Relaxed crystal structures

MgTaN2 (Cmcm), relaxed in r2SCAN:
{"group": "Cmcm", "cell": {"a": 9.157, "b": 5.242, "c": 20.402}, "sites": [["Ta", "4a", 0, 0, 0], ["Mg", "8e", 0.3315, 0, 0], ["N", "8f", 0, 0.3308, 0.0622], ["N", "16h", 0.3453, 0.3295, 0.0614], ["Ta", "8f", 0, 0.6571, 0.1243], ["Mg", "16h", 0.3316, 0.6638, 0.1211], ["N", "8f", 0, 0.9888, 0.1844], ["N", "16h", 0.3346, -0.0049, 0.1839], ["Ta", "4c", 0, 0.3221, 0.25], ["Ta", "8g", 0.3322, 0.3286, 0.25]]}

MgTaN2 (Ama2), relaxed in r2SCAN:
{"group": "Ama2", "cell": {"a": 20.401, "b": 5.279, "c": 9.099}, "sites": [["Ta", "4a", 0, 0, 0.011], ["Mg", "4a", 0, 0, 0.3398], ["Mg", "4a", 0, 0, 0.6714], ["N", "8c", 0.0613, 0.3179, 0.9997], ["N", "8c", 0.0624, 0.3555, 0.3459], ["N", "8c", 0.061, 0.3342, 0.6732], ["Ta", "8c", 0.1245, 0.6669, 0.3392], ["Mg", "8c", 0.121, 0.6649, 0.006], ["Mg", "8c", 0.121, 0.6702, 0.6753], ["N", "8c", 0.1843, 0.0064, 0.0034], ["N", "8c", 0.1839, 0.0008, 0.3384], ["N", "8c", 0.1839, 0.005, 0.6729], ["Ta", "4b", 0.25, 0.3391, 0.0063], ["Ta", "4b", 0.25, 0.3346, 0.3385], ["Ta", "4b", 0.25, 0.3398, 0.6699]]}
